Relaxed structures from a DFT study of EtOH adsorbed on bare AlN(10-10)

They can include metastable forms and reference structures, such as a clean host or a free molecule. Learned potentials proposed many of the starting structures, and made any amorphous part.

A slab (Al48C2H6N48O), relaxed in r2SCAN+rVV10 with the first 48 atoms held:
105
Lattice="10.556 0 0 -4.6852 8.7729 0 0 0 30" pbc="T T F"
N 8.3 0.931 5.001
N 0.482 2.393 5
N 3.22 3.856 5
N 5.958 5.318 5
N -1.861 6.78 5
N 0.877 8.242 5
Al 1.306 0.851 5.201
Al 4.044 2.313 5.201
Al 6.782 3.775 5.202
Al -1.037 5.237 5.201
Al 1.701 6.699 5.201
Al 4.439 8.161 5.201
Al 6.656 0.716 5.763
N 3.024 0.928 5.84
Al -1.162 2.178 5.763
N 5.762 2.39 5.841
Al 1.576 3.64 5.763
N -2.057 3.853 5.841
Al 4.313 5.102 5.763
N 0.681 5.315 5.84
Al -3.505 6.564 5.763
N 3.419 6.777 5.84
Al -0.767 8.026 5.763
N -4.399 8.239 5.84
N 6.92 0.221 7.64
N -0.898 1.683 7.64
N 1.84 3.146 7.64
N 4.577 4.608 7.64
N -3.241 6.07 7.64
N -0.503 7.532 7.64
Al -0.009 0.019 7.68
Al 2.728 1.482 7.68
Al 5.466 2.944 7.681
Al -2.352 4.406 7.681
Al 0.386 5.868 7.68
Al 3.123 7.33 7.68
Al 5.277 0.003 8.512
N 1.644 0.218 8.535
Al 8.015 1.465 8.512
N 4.381 1.681 8.535
Al 0.197 2.927 8.512
N 7.119 3.143 8.536
Al 2.934 4.389 8.512
N -0.699 4.605 8.535
Al 5.673 5.851 8.512
N 2.038 6.067 8.535
Al -2.146 7.314 8.512
N 4.777 7.529 8.535
Al 1.369 0.732 10.347
N 8.288 0.947 10.321
Al 4.106 2.194 10.347
N 0.473 2.411 10.321
Al 6.842 3.662 10.346
N 3.212 3.874 10.321
Al -0.975 5.124 10.344
N 5.951 5.34 10.325
Al 1.76 6.585 10.348
N -1.87 6.797 10.318
Al 4.502 8.043 10.346
N 0.861 8.259 10.325
Al 6.633 0.748 11.172
N 3.011 0.953 11.218
Al 9.374 2.21 11.168
N 5.75 2.415 11.221
Al 1.559 3.675 11.17
N -2.067 3.875 11.217
Al 4.297 5.138 11.172
N 0.667 5.337 11.221
Al -3.512 6.604 11.191
N 3.404 6.801 11.223
Al -0.796 8.054 11.193
N -4.413 8.263 11.216
N 6.927 0.199 13.015
N 9.664 1.662 13.005
N 1.854 3.127 13.007
N 4.59 4.588 13.015
N -3.222 6.055 13.013
N -0.504 7.508 13.015
Al 2.737 1.44 13.091
Al 5.48 2.911 13.097
Al -2.338 4.38 13.081
Al 0.397 5.844 13.095
Al 3.14 7.3 13.101
Al -4.667 8.762 13.088
Al 5.203 0.116 13.643
Al 7.948 1.586 13.638
Al 0.136 3.041 13.634
Al 2.87 4.512 13.642
Al 5.615 5.979 13.634
Al -2.193 7.402 13.797
N 1.644 0.214 13.864
N 4.386 1.664 13.865
N 7.129 3.131 13.867
N -0.691 4.583 13.873
N 2.044 6.052 13.87
N 4.788 7.519 13.867
O -2.05 7.153 15.671
H 7.007 4.769 15.832
H -2.621 7.875 15.988
H -1.219 5.368 16.121
C -1.961 6.016 16.589
C 7.266 5.319 16.744
H 6.47 6.017 17.014
H 7.341 4.574 17.54
H -1.582 6.413 17.532

A slab (Al48C2H6N48O), relaxed in r2SCAN+rVV10 with the first 48 atoms held:
105
Lattice="10.556 0 0 -4.6852 8.7729 0 0 0 30" pbc="T T F"
N 8.3 0.931 5.001
N 0.482 2.393 5
N 3.22 3.856 5
N 5.958 5.318 5
N -1.861 6.78 5
N 0.877 8.242 5
Al 1.306 0.851 5.201
Al 4.044 2.313 5.201
Al 6.782 3.775 5.202
Al -1.037 5.237 5.201
Al 1.701 6.699 5.201
Al 4.439 8.161 5.201
Al 6.656 0.716 5.763
N 3.024 0.928 5.84
Al -1.162 2.178 5.763
N 5.762 2.39 5.841
Al 1.576 3.64 5.763
N -2.057 3.853 5.841
Al 4.313 5.102 5.763
N 0.681 5.315 5.84
Al -3.505 6.564 5.763
N 3.419 6.777 5.84
Al -0.767 8.026 5.763
N -4.399 8.239 5.84
N 6.92 0.221 7.64
N -0.898 1.683 7.64
N 1.84 3.146 7.64
N 4.577 4.608 7.64
N -3.241 6.07 7.64
N -0.503 7.532 7.64
Al -0.009 0.019 7.68
Al 2.728 1.482 7.68
Al 5.466 2.944 7.681
Al -2.352 4.406 7.681
Al 0.386 5.868 7.68
Al 3.123 7.33 7.68
Al 5.277 0.003 8.512
N 1.644 0.218 8.535
Al 8.015 1.465 8.512
N 4.381 1.681 8.535
Al 0.197 2.927 8.512
N 7.119 3.143 8.536
Al 2.934 4.389 8.512
N -0.699 4.605 8.535
Al 5.673 5.851 8.512
N 2.038 6.067 8.535
Al -2.146 7.314 8.512
N 4.777 7.529 8.535
Al 1.369 0.732 10.347
N 8.29 0.948 10.321
Al 4.105 2.2 10.347
N 0.476 2.412 10.321
Al 6.841 3.661 10.345
N 3.214 3.878 10.324
Al -0.977 5.124 10.346
N 5.948 5.334 10.318
Al 1.765 6.581 10.347
N -1.877 6.797 10.325
Al 4.502 8.042 10.346
N 0.865 8.258 10.321
Al 6.636 0.749 11.17
N 3.012 0.953 11.223
Al -1.179 2.212 11.168
N 5.75 2.413 11.22
Al 1.561 3.676 11.172
N -2.07 3.874 11.217
Al 4.306 5.142 11.192
N 0.666 5.338 11.222
Al 7.021 6.592 11.192
N 3.405 6.801 11.217
Al -0.789 8.059 11.172
N -4.412 8.264 11.216
N 6.927 0.198 13.007
N -0.884 1.665 13.005
N 1.852 3.126 13.015
N 4.596 4.594 13.014
N 7.314 6.045 13.017
N -0.495 7.51 13.015
Al 2.743 1.45 13.101
Al 5.479 2.92 13.092
Al 8.216 4.379 13.083
Al 0.404 5.837 13.097
Al 3.152 7.299 13.091
Al 5.87 8.751 13.088
Al 5.211 0.124 13.642
Al 7.954 1.577 13.633
Al 0.132 3.05 13.639
Al 2.881 4.513 13.641
Al -2.22 7.431 13.634
Al 5.621 5.939 13.799
N 1.646 0.203 13.868
N 4.39 1.667 13.87
N 7.132 3.122 13.872
N -0.695 4.59 13.87
N 2.049 6.053 13.865
N 4.779 7.527 13.865
O 5.729 5.663 15.67
H -2.043 5.447 15.907
H 5.461 6.532 16.013
H 6.637 3.912 16.11
C 6.549 4.882 16.598
C -2.657 5.52 16.81
H -2.748 6.562 17.126
H 5.973 4.797 17.521
H -2.123 4.98 17.596

A slab (Al48C2H6N48O), relaxed in r2SCAN+rVV10 with the first 48 atoms held:
105
Lattice="10.556 0 0 -4.6852 8.7729 0 0 0 30" pbc="T T F"
N 8.3 0.931 5.001
N 0.482 2.393 5
N 3.22 3.856 5
N 5.958 5.318 5
N -1.861 6.78 5
N 0.877 8.242 5
Al 1.306 0.851 5.201
Al 4.044 2.313 5.201
Al 6.782 3.775 5.202
Al -1.037 5.237 5.201
Al 1.701 6.699 5.201
Al 4.439 8.161 5.201
Al 6.656 0.716 5.763
N 3.024 0.928 5.84
Al -1.162 2.178 5.763
N 5.762 2.39 5.841
Al 1.576 3.64 5.763
N -2.057 3.853 5.841
Al 4.313 5.102 5.763
N 0.681 5.315 5.84
Al -3.505 6.564 5.763
N 3.419 6.777 5.84
Al -0.767 8.026 5.763
N -4.399 8.239 5.84
N 6.92 0.221 7.64
N -0.898 1.683 7.64
N 1.84 3.146 7.64
N 4.577 4.608 7.64
N -3.241 6.07 7.64
N -0.503 7.532 7.64
Al -0.009 0.019 7.68
Al 2.728 1.482 7.68
Al 5.466 2.944 7.681
Al -2.352 4.406 7.681
Al 0.386 5.868 7.68
Al 3.123 7.33 7.68
Al 5.277 0.003 8.512
N 1.644 0.218 8.535
Al 8.015 1.465 8.512
N 4.381 1.681 8.535
Al 0.197 2.927 8.512
N 7.119 3.143 8.536
Al 2.934 4.389 8.512
N -0.699 4.605 8.535
Al 5.673 5.851 8.512
N 2.038 6.067 8.535
Al -2.146 7.314 8.512
N 4.777 7.529 8.535
Al 1.369 0.732 10.346
N 8.289 0.947 10.321
Al 4.107 2.194 10.346
N 0.472 2.411 10.321
Al 6.843 3.663 10.348
N 3.213 3.874 10.321
Al -0.977 5.123 10.344
N 5.952 5.341 10.325
Al 1.761 6.586 10.345
N -1.87 6.797 10.318
Al 4.503 8.043 10.346
N 0.861 8.26 10.325
Al 6.634 0.749 11.172
N 3.011 0.954 11.216
Al 9.374 2.212 11.17
N 5.75 2.415 11.223
Al 1.559 3.674 11.168
N -2.068 3.877 11.221
Al 4.299 5.139 11.172
N 0.668 5.337 11.217
Al -3.512 6.604 11.192
N 3.404 6.801 11.221
Al -0.797 8.055 11.19
N -4.413 8.264 11.217
N 6.928 0.199 13.015
N 9.665 1.662 13.007
N 1.853 3.128 13.005
N 4.591 4.589 13.014
N -3.222 6.058 13.015
N -0.502 7.509 13.013
Al 2.737 1.442 13.088
Al 5.481 2.913 13.101
Al -2.339 4.383 13.095
Al 0.398 5.842 13.081
Al 3.142 7.3 13.096
Al -4.666 8.762 13.091
Al 5.202 0.122 13.634
Al 7.949 1.587 13.642
Al 0.136 3.041 13.634
Al 2.871 4.512 13.638
Al 5.619 5.976 13.642
Al -2.194 7.403 13.795
N 1.646 0.216 13.864
N 4.383 1.666 13.868
N 7.128 3.13 13.87
N -0.686 4.587 13.873
N 2.043 6.052 13.868
N 4.787 7.516 13.865
O -2.062 7.155 15.671
H 0.763 7.1 15.818
H -2.341 8.035 15.98
H -1.017 5.487 16.129
C -1.151 6.467 16.587
C 0.158 7.204 16.726
H 0.004 8.259 16.971
H -1.682 6.376 17.536
H 0.742 6.756 17.533

A slab (Al48C2H6N48O), relaxed in r2SCAN+rVV10 with the first 48 atoms held:
105
Lattice="10.556 0 0 -4.6852 8.7729 0 0 0 30" pbc="T T F"
N 8.3 0.931 5.001
N 0.482 2.393 5
N 3.22 3.856 5
N 5.958 5.318 5
N -1.861 6.78 5
N 0.877 8.242 5
Al 1.306 0.851 5.201
Al 4.044 2.313 5.201
Al 6.782 3.775 5.202
Al -1.037 5.237 5.201
Al 1.701 6.699 5.201
Al 4.439 8.161 5.201
Al 6.656 0.716 5.763
N 3.024 0.928 5.84
Al -1.162 2.178 5.763
N 5.762 2.39 5.841
Al 1.576 3.64 5.763
N -2.057 3.853 5.841
Al 4.313 5.102 5.763
N 0.681 5.315 5.84
Al -3.505 6.564 5.763
N 3.419 6.777 5.84
Al -0.767 8.026 5.763
N -4.399 8.239 5.84
N 6.92 0.221 7.64
N -0.898 1.683 7.64
N 1.84 3.146 7.64
N 4.577 4.608 7.64
N -3.241 6.07 7.64
N -0.503 7.532 7.64
Al -0.009 0.019 7.68
Al 2.728 1.482 7.68
Al 5.466 2.944 7.681
Al -2.352 4.406 7.681
Al 0.386 5.868 7.68
Al 3.123 7.33 7.68
Al 5.277 0.003 8.512
N 1.644 0.218 8.535
Al 8.015 1.465 8.512
N 4.381 1.681 8.535
Al 0.197 2.927 8.512
N 7.119 3.143 8.536
Al 2.934 4.389 8.512
N -0.699 4.605 8.535
Al 5.673 5.851 8.512
N 2.038 6.067 8.535
Al -2.146 7.314 8.512
N 4.777 7.529 8.535
Al 1.369 0.729 10.343
N 8.279 0.945 10.324
Al 4.112 2.196 10.344
N 0.471 2.41 10.32
Al 6.845 3.665 10.345
N 3.218 3.88 10.321
Al -0.981 5.133 10.335
N 5.961 5.345 10.327
Al 1.757 6.587 10.345
N -1.87 6.799 10.315
Al 4.498 8.04 10.347
N 0.855 8.255 10.325
Al 6.622 0.739 11.187
N 3.01 0.959 11.2
Al 9.372 2.201 11.163
N 5.757 2.418 11.217
Al 1.566 3.67 11.159
N -2.053 3.879 11.23
Al 4.308 5.144 11.178
N 0.658 5.327 11.228
Al -3.504 6.614 11.21
N 3.398 6.799 11.223
Al -0.804 8.057 11.21
N 6.138 8.265 11.209
N 6.911 0.187 13.035
N 9.651 1.65 12.996
N 1.865 3.131 12.989
N 4.606 4.595 13.017
N -3.208 6.071 13.025
N -0.517 7.515 13.013
Al 2.753 1.429 13.067
Al 5.483 2.91 13.092
Al 8.165 4.384 13.055
Al 0.422 5.892 13.05
Al 3.14 7.295 13.104
Al -4.661 8.742 13.082
Al 7.939 1.567 13.647
Al 0.199 2.92 13.647
Al 2.89 4.502 13.639
Al 5.186 0.102 13.702
Al 5.637 5.978 13.668
N 1.633 0.249 13.849
N 4.385 1.676 13.84
N 7.138 3.122 13.863
N -0.658 4.527 13.883
N 2.043 6.032 13.867
N 4.785 7.512 13.856
Al -2.199 7.416 13.962
H -0.875 4.913 14.809
O -1.823 6.673 15.505
H 4.579 0.12 15.841
H 0.753 7.278 15.856
C 0.068 7.95 16.39
C -1.272 7.261 16.652
H -1.968 7.993 17.085
H 0.558 8.25 17.319
H -1.12 6.479 17.407

A slab (Al48C2H6N48O), relaxed in r2SCAN+rVV10 with the first 48 atoms held:
105
Lattice="10.556 0 0 -4.6852 8.7729 0 0 0 30" pbc="T T F"
N 8.3 0.931 5.001
N 0.482 2.393 5
N 3.22 3.856 5
N 5.958 5.318 5
N -1.861 6.78 5
N 0.877 8.242 5
Al 1.306 0.851 5.201
Al 4.044 2.313 5.201
Al 6.782 3.775 5.202
Al -1.037 5.237 5.201
Al 1.701 6.699 5.201
Al 4.439 8.161 5.201
Al 6.656 0.716 5.763
N 3.024 0.928 5.84
Al -1.162 2.178 5.763
N 5.762 2.39 5.841
Al 1.576 3.64 5.763
N -2.057 3.853 5.841
Al 4.313 5.102 5.763
N 0.681 5.315 5.84
Al -3.505 6.564 5.763
N 3.419 6.777 5.84
Al -0.767 8.026 5.763
N -4.399 8.239 5.84
N 6.92 0.221 7.64
N -0.898 1.683 7.64
N 1.84 3.146 7.64
N 4.577 4.608 7.64
N -3.241 6.07 7.64
N -0.503 7.532 7.64
Al -0.009 0.019 7.68
Al 2.728 1.482 7.68
Al 5.466 2.944 7.681
Al -2.352 4.406 7.681
Al 0.386 5.868 7.68
Al 3.123 7.33 7.68
Al 5.277 0.003 8.512
N 1.644 0.218 8.535
Al 8.015 1.465 8.512
N 4.381 1.681 8.535
Al 0.197 2.927 8.512
N 7.119 3.143 8.536
Al 2.934 4.389 8.512
N -0.699 4.605 8.535
Al 5.673 5.851 8.512
N 2.038 6.067 8.535
Al -2.146 7.314 8.512
N 4.777 7.529 8.535
Al 1.368 0.737 10.334
N 8.289 0.944 10.324
Al 4.107 2.195 10.344
N 0.475 2.414 10.322
Al 6.836 3.664 10.343
N 3.217 3.876 10.329
Al -0.977 5.127 10.342
N 5.948 5.342 10.321
Al 1.763 6.589 10.347
N -1.873 6.797 10.315
Al 4.503 8.039 10.343
N 0.856 8.261 10.328
Al 6.63 0.747 11.18
N 3.002 0.944 11.221
Al 9.37 2.216 11.162
N 5.745 2.415 11.221
Al 1.559 3.688 11.169
N 8.484 3.874 11.203
Al 4.309 5.142 11.196
N 0.668 5.345 11.216
Al -3.51 6.592 11.203
N 3.409 6.802 11.221
Al -0.798 8.038 11.207
N -4.4 8.268 11.213
N 6.926 0.196 13.02
Al 2.784 1.468 13.042
N -0.876 1.655 13.006
N 1.856 3.119 13.015
N 4.6 4.596 13.043
N -3.238 6.062 12.996
N -0.522 7.519 13.029
Al 5.845 8.734 13.033
Al 5.485 2.914 13.1
Al 8.204 4.39 13.064
Al 0.394 5.861 13.095
Al 3.148 7.297 13.099
Al 7.957 1.577 13.644
Al 0.119 3.073 13.604
Al 5.205 0.104 13.667
Al 2.874 4.514 13.655
Al 5.643 5.965 13.75
N 1.658 0.199 13.84
N 7.139 3.12 13.847
N -0.704 4.599 13.826
N 4.389 1.661 13.868
N 2.045 6.053 13.857
Al -2.154 7.269 13.944
N 4.79 7.523 13.864
H 1.535 0.398 14.835
H 6.454 4.836 15.345
O -2.173 6.99 15.644
H 5.893 6.417 16.144
C 6.521 5.522 16.218
H -1.932 5.039 16.264
C -2.569 5.915 16.442
H 6.125 4.91 17.033
H -2.455 6.202 17.495
